Relaxed structures from a DFT study of interstitial H in amorphous In-Ga-Zn oxide (In:Ga:Zn = 2:1:1)

They can include metastable forms and reference structures, such as a clean host or a free molecule. Learned potentials proposed many of the starting structures, and made any amorphous part.

A periodic cell (Ga18HIn36O99Zn18, charge -1), relaxed in r2SCAN:
172
Lattice="12.9428 0 0 0 12.9428 0 0 0 12.9428" pbc="T T T"
O 8.722 11.614 0.04
O 1.854 2.628 0.192
O 9.195 3.967 0.179
O 6.983 8.884 0.163
O 2.44 12.495 0.412
O 10.066 0.963 0.614
In 12.342 9.281 0.57
O 9.976 8.681 0.723
Zn 5.47 10.087 0.718
In 3.631 1.306 0.813
O 12.265 2.933 0.852
In 1.417 6.295 0.887
Zn 7.027 7.123 0.855
Zn 8.476 9.92 0.938
In 4.988 4.913 1.078
O 3.65 9.509 1.254
O 11.19 11.264 1.304
O 6.066 11.76 1.401
Zn 2.592 11.183 1.793
Ga 0.913 2.867 1.912
Ga 8.758 4.542 1.913
Zn 9.395 12.342 1.927
In 7.115 2.033 1.989
O 12.43 7.693 1.987
In 10.832 2.081 2.143
O 10.748 5.182 2.066
O 5.498 6.849 2.054
O 0.821 10.29 2.066
O 6.764 4.178 2.22
O 8.303 6.373 2.212
O 0.995 4.718 2.279
In 10.295 7.246 2.253
O 5.104 1.688 2.355
O 2.395 2.02 2.73
Ga 12.379 11.539 2.663
O 9.02 2.907 2.807
O 3.781 4.697 2.751
O 2.291 7.064 2.787
O 8.426 10.609 2.823
O 7.829 0.295 2.917
In 4.153 8.2 2.967
O 0.373 0.072 3.145
Ga 6.757 11.577 3.083
In 0.936 8.627 3.284
O 10.584 0.348 3.39
O 12.425 2.728 3.448
Zn 12.13 4.663 3.352
O 5.475 9.833 3.439
O 3.134 12.124 3.39
Ga 2.199 5.31 3.562
In 6.476 5.829 3.671
In 4.312 3.006 3.759
Ga 2.055 0.568 3.853
O 11.65 10.418 3.915
O 10.113 7.779 4.287
In 9.615 10.058 4.503
In 8.884 0.937 4.635
O 2.799 9.236 4.581
O 0.048 5.75 4.653
O 5.052 7.171 4.677
In 12.168 0.983 4.791
In 4.161 10.988 4.832
O 6.081 12.084 4.764
O 5.471 4.428 5.039
Zn 6.178 8.733 4.953
O 2.594 4.49 5.125
O 7.289 2.246 5.247
O 7.91 5.575 5.244
Zn 11.697 7.267 5.218
O 0.232 8.565 5.155
O 1.312 1.337 5.439
O 4.1 1.775 5.374
Zn 5.845 0.937 5.521
O 7.936 9.167 5.468
O 8.839 11.936 5.613
Zn 8.728 7.332 5.689
Ga 12.445 10.295 5.694
O 10.455 1.714 5.782
Ga 7.076 3.973 5.905
O 12.568 12.135 5.919
In 4.137 5.839 6.18
Ga 2.077 8.668 6.267
O 3.132 12.074 6.283
Ga 0.648 5.673 6.423
O 2.162 6.802 6.448
O 10.786 9.815 6.36
O 5.395 9.924 6.35
In 2.539 2.813 6.463
In 7.161 11.033 6.66
Zn 1.284 12.621 6.718
O 12.085 6.688 7.042
Zn 10.204 11.497 7.038
O 0.806 9.829 7.129
O 5.95 12.903 7.374
O 0.901 4.177 7.513
O 5.351 6.998 7.485
Ga 10.026 1.662 7.561
O 3.704 4.307 7.612
O 8.814 7.558 7.632
O 6.857 4.315 7.726
Ga 4.038 12.87 7.666
Ga 5.006 8.822 7.835
O 3.196 9.016 7.786
Zn 12.6 8.339 7.943
O 8.227 1.756 8.024
O 3.154 1.572 8.087
O 10.499 0.003 8.169
O 10.433 3.298 8.227
O 8.674 10.756 8.216
In 7.2 6.406 8.318
H 1.448 12.82 8.275
Zn 5.151 3.567 8.635
Zn 10.571 6.478 8.746
Ga 6.877 0.817 8.819
Ga 9.133 9.045 8.761
Zn 8.541 3.607 8.853
Zn 2.264 4.784 8.861
O 6.417 9.284 8.857
O 12.893 1.705 9.026
O 10.924 8.547 9.003
In 2.047 10.365 8.956
O 3.857 11.607 8.96
In 12.206 3.716 9.18
O 8.945 5.507 9.334
Ga 1.784 1.403 9.354
O 5.561 1.885 9.459
O 0.287 11.38 9.514
O 12.161 5.731 9.615
O 0.806 8.546 9.593
In 11.879 0.016 9.713
Zn 9.058 12.078 9.808
O 1.592 3.154 10.293
O 6.626 6.738 10.28
O 7.303 12.698 10.253
O 2.447 5.889 10.367
In 12.161 9.806 10.366
O 4.699 4.219 10.487
O 8.691 8.783 10.621
O 10.606 11.166 10.577
O 7.815 3.33 10.733
O 2.286 0.405 10.796
O 10.054 0.699 10.768
In 0.528 6.837 10.826
In 6.516 8.999 10.904
In 4.116 12.128 10.926
In 4.692 6.227 11.043
O 2.533 10.687 11.145
O 11.341 3.318 11.21
In 8.034 5.365 11.307
O 4.519 8.236 11.252
In 5.895 2.523 11.447
In 2.854 4.005 11.743
O 11.725 8.218 11.703
O 5.616 10.811 11.737
O 12.68 0.328 11.786
Ga 9.896 8.074 11.839
In 9.275 2.195 11.928
In 0.137 2.344 11.908
Ga 1.276 12.088 11.871
O 4.965 0.623 12.133
O 9.692 6.302 12.163
O 0 10.729 12.195
In 2.962 9.029 12.254
O 0.182 5.414 12.41
In 10.786 12.246 12.405
In 6.877 12.475 12.438
O 6.364 5.675 12.608
O 1.267 8.013 12.666
In 11.166 4.803 12.767
O 7.348 1.631 12.867
O 4.503 3.15 12.934
O 3.317 5.738 12.921

A periodic cell (Ga18HIn36O99Zn18, charge -1), relaxed in HSE06:
172
Lattice="12.9428 0 0 0 12.9428 0 0 0 12.9428" pbc="T T T"
O 8.717 11.63 0.052
O 1.862 2.628 0.182
O 9.231 3.95 0.186
O 6.979 8.887 0.175
O 2.457 12.495 0.412
O 10.065 0.974 0.624
In 12.346 9.279 0.575
O 9.946 8.655 0.737
Zn 5.467 10.093 0.721
In 3.641 1.305 0.793
O 12.281 2.917 0.855
In 1.44 6.271 0.869
Zn 7.022 7.121 0.863
Zn 8.476 9.931 0.944
In 5.011 4.892 1.055
O 3.647 9.506 1.249
O 11.208 11.259 1.281
O 6.08 11.761 1.401
Zn 2.586 11.18 1.798
Ga 0.92 2.866 1.907
Ga 8.775 4.549 1.903
Zn 9.394 12.36 1.935
In 7.128 2.042 1.971
O 12.416 7.725 2
In 10.833 2.096 2.141
O 10.759 5.197 2.057
O 5.489 6.83 2.055
O 0.821 10.277 2.09
O 6.771 4.173 2.202
O 8.31 6.364 2.21
O 5.115 1.693 2.325
O 1.015 4.716 2.284
In 10.296 7.246 2.27
O 2.397 2.01 2.713
O 3.815 4.655 2.726
Ga 12.379 11.524 2.657
O 9.025 2.92 2.796
O 2.304 7.05 2.773
O 8.428 10.638 2.832
O 7.823 0.325 2.93
In 4.158 8.196 2.96
O 0.355 0.069 3.131
Ga 6.767 11.609 3.083
In 0.947 8.602 3.282
O 10.57 0.379 3.391
O 12.424 2.723 3.442
Zn 12.138 4.659 3.357
O 5.446 9.827 3.443
O 3.113 12.118 3.402
Ga 2.261 5.29 3.524
In 4.34 2.98 3.744
In 6.465 5.812 3.659
Ga 2.033 0.566 3.83
O 11.614 10.452 3.919
O 10.103 7.794 4.288
In 9.605 10.066 4.508
In 8.889 0.948 4.644
O 2.801 9.223 4.585
O 12.919 5.754 4.685
O 5.05 7.158 4.663
In 12.167 0.981 4.78
In 4.155 10.986 4.825
O 6.071 12.081 4.757
O 5.471 4.425 5.023
Zn 6.152 8.741 4.958
O 2.596 4.514 5.112
O 0.222 8.594 5.136
O 7.894 5.583 5.225
Zn 11.691 7.285 5.23
O 7.304 2.249 5.266
O 1.32 1.35 5.418
O 4.122 1.805 5.379
O 7.922 9.184 5.447
Zn 5.855 0.936 5.536
O 8.821 11.948 5.62
Zn 8.711 7.346 5.684
Ga 12.436 10.312 5.684
O 10.466 1.684 5.799
Ga 7.073 3.984 5.893
O 12.594 12.144 5.892
In 4.127 5.846 6.17
Ga 2.068 8.672 6.268
O 3.153 12.08 6.272
In 2.549 2.825 6.445
Ga 0.629 5.684 6.427
O 2.149 6.808 6.447
O 10.784 9.835 6.356
O 5.397 9.932 6.364
In 7.158 11.033 6.644
Zn 1.303 12.638 6.698
O 12.08 6.71 7.062
O 0.797 9.825 7.127
Zn 10.17 11.495 7.053
O 5.95 12.904 7.383
O 0.905 4.185 7.505
O 5.342 7.005 7.463
Ga 10.035 1.651 7.576
O 3.707 4.312 7.596
O 8.761 7.584 7.628
O 6.863 4.329 7.712
Ga 4.035 12.868 7.667
Ga 4.992 8.823 7.838
O 3.184 9.029 7.79
O 8.241 1.752 8.042
Zn 12.58 8.367 7.955
O 3.131 1.565 8.068
O 10.45 3.283 8.24
O 8.646 10.746 8.222
O 10.504 12.936 8.194
In 7.183 6.413 8.31
H 1.443 12.791 8.276
Zn 5.161 3.589 8.63
Ga 6.88 0.82 8.819
Zn 8.552 3.613 8.848
Zn 10.59 6.476 8.763
Ga 9.106 9.037 8.78
Zn 2.268 4.782 8.853
O 6.376 9.264 8.895
O 10.899 8.549 9.022
In 2.033 10.371 8.956
O 3.841 11.618 8.965
O 12.897 1.694 9.055
In 12.213 3.702 9.193
O 8.939 5.518 9.312
Ga 1.789 1.397 9.358
O 5.575 1.901 9.45
O 0.274 11.364 9.52
O 12.18 5.712 9.622
O 0.786 8.546 9.611
In 11.89 0.006 9.728
Zn 9.073 12.089 9.813
O 1.604 3.14 10.299
O 6.604 6.715 10.265
O 7.319 12.719 10.258
O 2.447 5.882 10.368
In 12.157 9.804 10.391
O 4.699 4.224 10.486
O 8.672 8.773 10.639
O 10.619 11.177 10.606
O 7.823 3.341 10.745
O 2.285 0.387 10.792
O 10.071 0.711 10.79
In 0.535 6.828 10.823
In 6.5 8.991 10.924
In 4.117 12.115 10.925
In 4.685 6.22 11.051
O 2.552 10.676 11.138
O 11.378 3.316 11.217
In 8.024 5.379 11.276
O 4.527 8.212 11.32
In 5.905 2.513 11.433
In 2.87 3.983 11.728
O 11.709 8.235 11.724
O 5.622 10.817 11.735
O 12.686 0.311 11.799
In 9.27 2.195 11.936
In 0.144 2.323 11.917
Ga 9.885 8.065 11.855
Ga 1.288 12.079 11.878
O 4.969 0.615 12.114
O 9.688 6.283 12.127
O 0.055 10.693 12.202
In 2.951 9.031 12.258
O 0.163 5.441 12.422
In 10.771 12.268 12.415
In 6.876 12.473 12.434
O 6.374 5.678 12.601
O 1.284 7.986 12.667
In 11.168 4.803 12.755
O 7.346 1.628 12.859
O 4.518 3.136 12.909
O 3.321 5.693 12.918

A periodic cell (Ga18HIn36O99Zn18, charge -1), relaxed in r2SCAN:
172
Lattice="12.9428 0 0 0 12.9428 0 0 0 12.9428" pbc="T T T"
O 4.437 3.164 0.021
O 8.744 11.626 0.029
O 1.806 2.598 0.192
O 9.164 4.008 0.153
O 6.987 8.884 0.176
In 12.419 9.276 0.513
O 2.419 12.469 0.498
O 10.067 0.977 0.637
O 9.983 8.698 0.704
Zn 5.492 10.083 0.769
In 3.614 1.307 0.883
O 12.212 2.967 0.872
In 1.357 6.354 0.925
Zn 6.979 7.133 0.888
Zn 8.496 9.93 0.92
In 4.929 4.927 1.127
O 11.252 11.259 1.245
O 3.681 9.481 1.261
O 6.054 11.783 1.404
O 12.397 7.569 1.813
Zn 2.563 11.069 1.837
Ga 0.882 2.853 1.929
Ga 8.726 4.558 1.91
Zn 9.428 12.356 1.94
In 7.071 2.06 2.035
O 10.719 5.17 2.084
O 5.459 6.875 2.091
O 0.799 10.118 2.099
In 10.804 2.11 2.179
O 6.744 4.208 2.218
O 1.002 4.695 2.217
O 8.288 6.389 2.201
In 10.277 7.248 2.228
O 5.069 1.733 2.423
Ga 12.47 11.478 2.614
O 2.365 1.987 2.73
O 8.978 2.93 2.796
O 3.738 4.727 2.795
O 2.208 7.091 2.835
O 8.409 10.638 2.795
O 7.813 0.31 2.922
O 0.257 0.173 2.954
In 4.065 8.186 3.028
Ga 6.756 11.607 3.079
Zn 12.145 4.715 3.33
O 3.231 12.146 3.325
O 10.528 0.402 3.424
O 5.467 9.839 3.447
O 12.398 2.76 3.475
In 0.559 8.383 3.519
Ga 2.099 5.294 3.631
Ga 1.944 0.442 3.72
In 6.453 5.83 3.685
In 4.205 3.011 3.844
O 11.53 10.598 3.919
O 10.051 7.855 4.239
In 9.563 10.083 4.48
O 0.362 5.601 4.566
H 1.789 10.551 4.589
In 8.861 0.933 4.657
O 5.053 7.162 4.723
O 2.913 9.241 4.695
O 1.103 11.239 4.688
In 12.115 1.002 4.8
In 4.223 11.039 4.849
O 6.122 12.097 4.795
Zn 6.17 8.742 4.947
O 2.72 4.324 5.101
O 5.504 4.405 5.056
O 7.92 5.573 5.242
O 7.307 2.247 5.284
Zn 11.68 7.883 5.316
O 1.292 1.232 5.361
O 4.123 1.753 5.493
O 7.93 9.169 5.499
Zn 5.862 0.958 5.565
Ga 12.515 10.531 5.579
O 8.886 11.919 5.628
Zn 8.734 7.32 5.677
O 10.409 1.761 5.806
Ga 7.107 3.978 5.924
In 4.176 5.739 6.189
Ga 2.299 8.603 6.338
O 10.934 9.724 6.271
O 12.287 12.298 6.263
Ga 0.609 5.705 6.384
O 2.217 6.746 6.428
O 5.426 9.928 6.394
O 3.141 11.932 6.435
Zn 1.307 12.463 6.443
In 2.473 2.735 6.482
In 7.213 11.019 6.678
O 12.088 6.767 6.844
O 0.758 9.534 6.814
Zn 10.335 11.511 6.998
O 5.961 12.893 7.41
O 0.885 4.213 7.499
O 5.345 6.951 7.529
Ga 9.98 1.678 7.576
O 3.686 4.207 7.648
O 8.85 7.525 7.639
O 6.861 4.333 7.747
Ga 4.075 12.822 7.726
Zn 12.575 8.339 7.906
Ga 5.091 8.789 7.857
O 3.264 8.975 7.89
O 2.815 1.285 8.022
O 8.18 1.806 8.06
O 10.367 0.019 8.243
O 8.757 10.748 8.174
O 10.437 3.29 8.272
In 7.216 6.412 8.361
Zn 5.196 3.606 8.676
Zn 2.272 4.854 8.82
Zn 10.529 6.5 8.804
Ga 9.117 9.042 8.764
Ga 6.847 0.848 8.856
O 0.011 1.657 8.939
Zn 8.548 3.619 8.904
O 6.532 9.216 8.859
O 10.929 8.562 8.981
O 3.917 11.57 9.031
In 2.144 10.31 9.054
In 12.234 3.724 9.165
O 0.37 11.423 9.169
O 8.941 5.501 9.393
Ga 1.776 1.501 9.516
O 5.447 1.85 9.458
O 12.206 5.786 9.488
O 0.823 8.584 9.539
In 11.902 0.019 9.657
Zn 9.089 12.154 9.75
O 1.533 3.197 10.334
O 6.652 6.732 10.329
In 12.21 9.866 10.275
O 7.326 12.728 10.271
O 2.434 5.905 10.354
O 4.665 4.217 10.513
O 10.693 11.243 10.504
O 8.722 8.812 10.63
O 2.31 0.367 10.813
O 10.077 0.743 10.812
O 7.749 3.323 10.753
In 0.519 6.859 10.807
In 6.549 8.992 10.93
In 4.15 12.112 10.986
In 4.708 6.223 11.08
O 11.359 3.376 11.181
O 4.527 8.248 11.177
O 2.563 10.68 11.196
In 8.037 5.351 11.38
In 5.829 2.529 11.476
O 11.75 8.276 11.634
O 12.704 0.332 11.732
In 2.783 4.061 11.799
Ga 9.932 8.096 11.837
O 5.657 10.808 11.757
In 9.221 2.195 11.965
In 0.062 2.355 11.962
Ga 1.312 12.117 11.954
O 9.735 6.32 12.145
O 0.046 10.742 12.097
O 4.949 0.629 12.185
In 3.012 8.992 12.277
O 0.198 5.422 12.381
In 10.792 12.276 12.389
In 6.894 12.49 12.464
O 6.326 5.673 12.644
O 1.278 8.022 12.602
In 11.177 4.824 12.789
O 7.31 1.651 12.903
O 3.298 5.795 12.928

A periodic cell (Ga18HIn36O99Zn18, charge -1), relaxed in HSE06:
172
Lattice="12.9428 0 0 0 12.9428 0 0 0 12.9428" pbc="T T T"
O 4.444 3.162 0.006
O 8.735 11.641 0.041
O 9.187 3.998 0.145
O 1.805 2.61 0.166
O 6.98 8.889 0.186
In 12.436 9.276 0.503
O 2.428 12.479 0.493
O 10.058 0.982 0.648
O 9.944 8.67 0.714
Zn 5.49 10.088 0.781
In 3.616 1.318 0.867
O 12.215 2.948 0.862
In 1.363 6.348 0.918
Zn 6.971 7.133 0.897
Zn 8.493 9.94 0.929
In 4.929 4.92 1.123
O 11.268 11.248 1.221
O 3.677 9.48 1.265
O 6.069 11.785 1.41
O 12.389 7.591 1.804
Zn 2.564 11.076 1.839
Ga 0.881 2.862 1.905
Ga 8.735 4.566 1.892
Zn 9.413 12.377 1.947
In 7.066 2.073 2.032
O 10.727 5.181 2.069
O 5.452 6.863 2.098
O 0.798 10.118 2.094
In 10.798 2.122 2.175
O 6.742 4.211 2.208
O 1.004 4.696 2.208
O 8.296 6.382 2.194
In 10.281 7.247 2.235
O 5.064 1.756 2.404
Ga 12.462 11.463 2.609
O 2.354 1.982 2.695
O 8.977 2.944 2.775
O 3.731 4.713 2.78
O 2.211 7.088 2.825
O 8.414 10.665 2.807
O 7.801 0.341 2.941
O 0.247 0.151 2.971
In 4.065 8.179 3.035
Ga 6.765 11.632 3.084
Zn 12.149 4.703 3.325
O 3.218 12.148 3.335
O 10.515 0.427 3.422
O 5.445 9.832 3.45
O 12.389 2.75 3.46
In 0.561 8.385 3.498
Ga 2.098 5.29 3.625
Ga 1.938 0.455 3.699
In 6.451 5.821 3.677
In 4.207 3.019 3.832
O 11.515 10.608 3.918
O 10.054 7.856 4.236
In 9.565 10.081 4.481
O 0.374 5.578 4.565
H 1.79 10.523 4.608
In 8.866 0.937 4.668
O 5.062 7.152 4.715
O 2.927 9.239 4.71
O 1.104 11.208 4.69
In 12.114 0.997 4.788
In 4.222 11.036 4.841
O 6.114 12.094 4.792
O 5.507 4.408 5.045
Zn 6.155 8.752 4.951
O 2.733 4.328 5.094
O 7.912 5.577 5.225
O 1.297 1.245 5.34
O 7.321 2.247 5.305
Zn 11.695 7.881 5.304
O 4.131 1.775 5.475
O 7.928 9.177 5.478
Zn 5.863 0.961 5.572
Ga 12.507 10.532 5.575
O 8.877 11.925 5.63
Zn 8.731 7.326 5.678
O 10.417 1.736 5.817
Ga 7.108 3.987 5.914
In 4.18 5.743 6.182
O 12.296 12.305 6.242
Ga 2.289 8.605 6.343
O 10.928 9.735 6.262
Ga 0.624 5.705 6.378
O 2.229 6.747 6.422
O 5.439 9.935 6.409
O 3.16 11.945 6.415
Zn 1.322 12.464 6.39
In 2.492 2.74 6.469
In 7.221 11.015 6.664
O 12.11 6.769 6.83
O 0.74 9.518 6.806
Zn 10.327 11.514 6.999
O 5.953 12.9 7.419
O 0.892 4.212 7.494
O 5.344 6.96 7.515
Ga 9.992 1.668 7.587
O 3.696 4.212 7.636
O 8.804 7.539 7.645
O 6.869 4.341 7.735
Ga 4.07 12.816 7.726
Zn 12.564 8.331 7.914
Ga 5.081 8.792 7.861
O 3.254 8.994 7.894
O 2.818 1.292 8.012
O 8.198 1.792 8.081
O 8.737 10.742 8.176
O 10.391 0.013 8.26
O 10.45 3.28 8.274
In 7.2 6.413 8.365
Zn 5.204 3.62 8.676
Zn 2.281 4.831 8.828
Ga 9.096 9.039 8.775
Ga 6.847 0.848 8.86
Zn 8.554 3.615 8.904
Zn 10.523 6.5 8.857
O 6.495 9.208 8.896
O 0.012 1.656 8.989
O 10.91 8.558 8.989
O 3.886 11.585 9.039
In 2.133 10.301 9.081
In 12.239 3.724 9.159
O 0.36 11.4 9.188
O 8.926 5.5 9.387
Ga 1.789 1.499 9.513
O 5.466 1.867 9.464
O 12.216 5.782 9.49
O 0.806 8.58 9.553
In 11.914 0.008 9.678
Zn 9.1 12.164 9.757
O 1.577 3.193 10.319
O 6.64 6.713 10.326
In 12.199 9.861 10.289
O 7.338 12.743 10.279
O 2.432 5.901 10.358
O 4.67 4.227 10.516
O 10.703 11.255 10.529
O 8.708 8.806 10.641
O 2.301 0.349 10.803
O 10.086 0.758 10.836
O 7.75 3.326 10.769
In 0.531 6.851 10.806
In 6.538 8.99 10.95
In 4.146 12.104 10.99
In 4.712 6.217 11.099
O 11.411 3.39 11.169
O 4.538 8.227 11.24
O 2.585 10.665 11.202
In 8.027 5.353 11.368
In 5.829 2.526 11.472
O 11.732 8.293 11.648
O 12.704 0.324 11.749
In 2.798 4.056 11.788
O 5.658 10.817 11.76
Ga 9.919 8.09 11.851
In 9.194 2.182 11.982
In 0.068 2.342 11.952
Ga 1.315 12.114 11.958
O 9.735 6.304 12.106
O 0.084 10.72 12.089
O 4.944 0.626 12.172
In 3.011 8.989 12.292
O 0.177 5.455 12.391
In 10.777 12.292 12.401
In 6.885 12.487 12.463
O 6.329 5.672 12.646
O 1.291 8.008 12.599
In 11.178 4.821 12.77
O 7.296 1.646 12.908
O 3.296 5.77 12.928

A periodic cell (Ga18In36O99Zn18), relaxed in r2SCAN:
171
Lattice="12.9428 0 0 0 12.9428 0 0 0 12.9428" pbc="T T T"
O 8.794 11.641 0.049
O 7.044 8.876 0.128
O 1.855 2.656 0.243
O 9.206 4.036 0.163
In 12.417 9.368 0.463
O 2.472 12.558 0.477
O 10.104 1.001 0.65
O 10.031 8.696 0.7
Zn 5.554 10.081 0.701
In 3.639 1.376 0.847
O 12.246 2.97 0.92
In 1.402 6.371 0.931
Zn 7.076 7.129 0.869
Zn 8.528 9.929 0.917
In 4.954 4.936 1.096
O 3.747 9.495 1.24
O 11.402 11.289 1.204
O 6.013 11.797 1.385
O 0.954 10.249 1.764
Zn 2.721 11.181 1.797
Ga 8.788 4.606 1.912
In 7.097 2.095 2.038
Ga 0.909 2.886 1.973
O 5.543 6.854 2.049
O 12.503 7.818 2.045
Zn 9.425 12.377 1.951
O 10.8 5.26 2.066
In 10.823 2.122 2.217
O 6.782 4.231 2.174
O 1.021 4.736 2.244
O 8.363 6.428 2.215
In 10.387 7.33 2.309
O 5.07 1.789 2.387
Ga 12.588 11.397 2.698
O 2.347 2.005 2.815
O 9.01 2.982 2.808
O 3.761 4.774 2.786
O 2.276 7.134 2.78
O 8.32 10.65 2.767
O 7.777 0.324 2.929
In 4.18 8.138 2.962
O 0.274 0.136 3.113
Ga 6.67 11.636 3.082
Zn 12.19 4.775 3.348
In 1.019 8.791 3.345
O 10.497 0.399 3.433
O 3.166 12.147 3.414
O 12.407 2.81 3.528
O 5.38 9.832 3.475
Ga 2.124 5.354 3.627
In 6.483 5.78 3.663
In 4.165 3.021 3.823
O 11.379 10.398 3.753
Ga 1.958 0.494 3.873
O 10.034 7.819 4.321
O 0.868 10.633 4.293
O 0.383 5.818 4.542
In 9.441 10.084 4.451
In 8.833 0.915 4.678
O 5.101 7.092 4.701
O 2.923 8.962 4.698
In 12.105 0.996 4.816
O 5.993 12.06 4.781
In 4.029 10.942 4.889
O 5.494 4.351 5.034
Zn 6.09 8.748 4.967
O 2.677 4.346 5.089
O 7.908 5.518 5.24
O 7.26 2.206 5.276
O 4.027 1.704 5.432
Ga 12.386 10.447 5.433
Zn 5.789 0.922 5.498
O 1.227 1.169 5.527
O 7.85 9.153 5.507
Zn 8.59 7.293 5.645
O 8.79 11.909 5.632
O 10.398 1.746 5.811
Zn 11.275 7.869 5.772
Ga 7.086 3.929 5.927
O 12.221 12.175 6.137
In 4.205 5.701 6.157
O 10.789 9.751 6.231
Ga 2.219 8.446 6.334
O 0.415 8.918 6.341
Ga 0.544 5.622 6.353
O 5.319 9.927 6.39
In 2.44 2.724 6.498
O 2.92 11.867 6.473
O 2.177 6.601 6.688
In 7.13 10.995 6.727
O 11.938 6.534 6.936
Zn 1.074 12.465 6.894
Zn 10.275 11.547 6.963
O 5.913 12.895 7.384
O 0.875 4.17 7.488
O 5.292 6.954 7.539
Ga 10.001 1.7 7.588
O 3.687 4.199 7.613
O 8.842 7.538 7.603
O 6.84 4.338 7.735
Ga 4.014 12.773 7.657
O 3.15 8.997 7.838
Ga 5 8.789 7.852
O 2.864 1.293 8.042
O 8.19 1.81 8.043
Zn 12.697 8.049 8.002
O 10.409 0.032 8.228
O 8.749 10.748 8.178
O 10.48 3.288 8.319
In 7.204 6.419 8.326
Zn 2.311 5.132 8.622
Zn 5.175 3.61 8.668
Ga 9.182 9.039 8.716
Ga 6.833 0.851 8.822
O 0.066 1.621 8.847
Zn 10.551 6.39 8.756
O 6.452 9.284 8.804
O 0.528 11.55 8.765
Zn 8.55 3.609 8.893
O 10.988 8.535 8.904
O 4.004 11.548 9.008
In 2.233 10.36 9.131
In 12.307 3.707 9.193
O 8.934 5.496 9.337
Ga 1.803 1.508 9.522
O 5.478 1.881 9.466
O 12.261 5.799 9.514
O 0.86 8.632 9.511
In 11.943 0.037 9.647
Zn 9.112 12.181 9.726
In 12.198 9.848 10.182
O 7.348 12.751 10.245
O 2.409 5.916 10.31
O 6.696 6.787 10.3
O 1.461 3.147 10.405
O 10.773 11.284 10.438
O 4.686 4.268 10.487
O 8.772 8.846 10.584
O 2.352 0.328 10.767
O 10.108 0.741 10.82
O 7.797 3.34 10.756
In 0.533 6.872 10.852
In 6.585 9.025 10.871
In 4.237 12.149 10.951
In 4.768 6.258 11.077
O 4.537 8.279 11.136
O 11.393 3.372 11.206
O 2.657 10.703 11.22
In 8.066 5.373 11.345
In 5.882 2.554 11.464
O 11.766 8.312 11.611
O 12.754 0.348 11.706
In 2.803 4.1 11.725
O 5.736 10.834 11.727
Ga 9.945 8.107 11.824
O 0.121 10.743 11.911
In 9.272 2.218 11.972
In 0.101 2.363 12.023
Ga 1.368 12.136 11.963
O 9.772 6.326 12.071
O 4.999 0.661 12.169
In 3.034 8.988 12.29
O 0.2 5.46 12.43
In 10.834 12.309 12.393
In 6.938 12.519 12.471
O 6.365 5.692 12.612
O 1.285 8.028 12.596
In 11.191 4.84 12.793
O 7.356 1.671 12.908
O 4.464 3.204 12.909
O 3.321 5.823 12.894
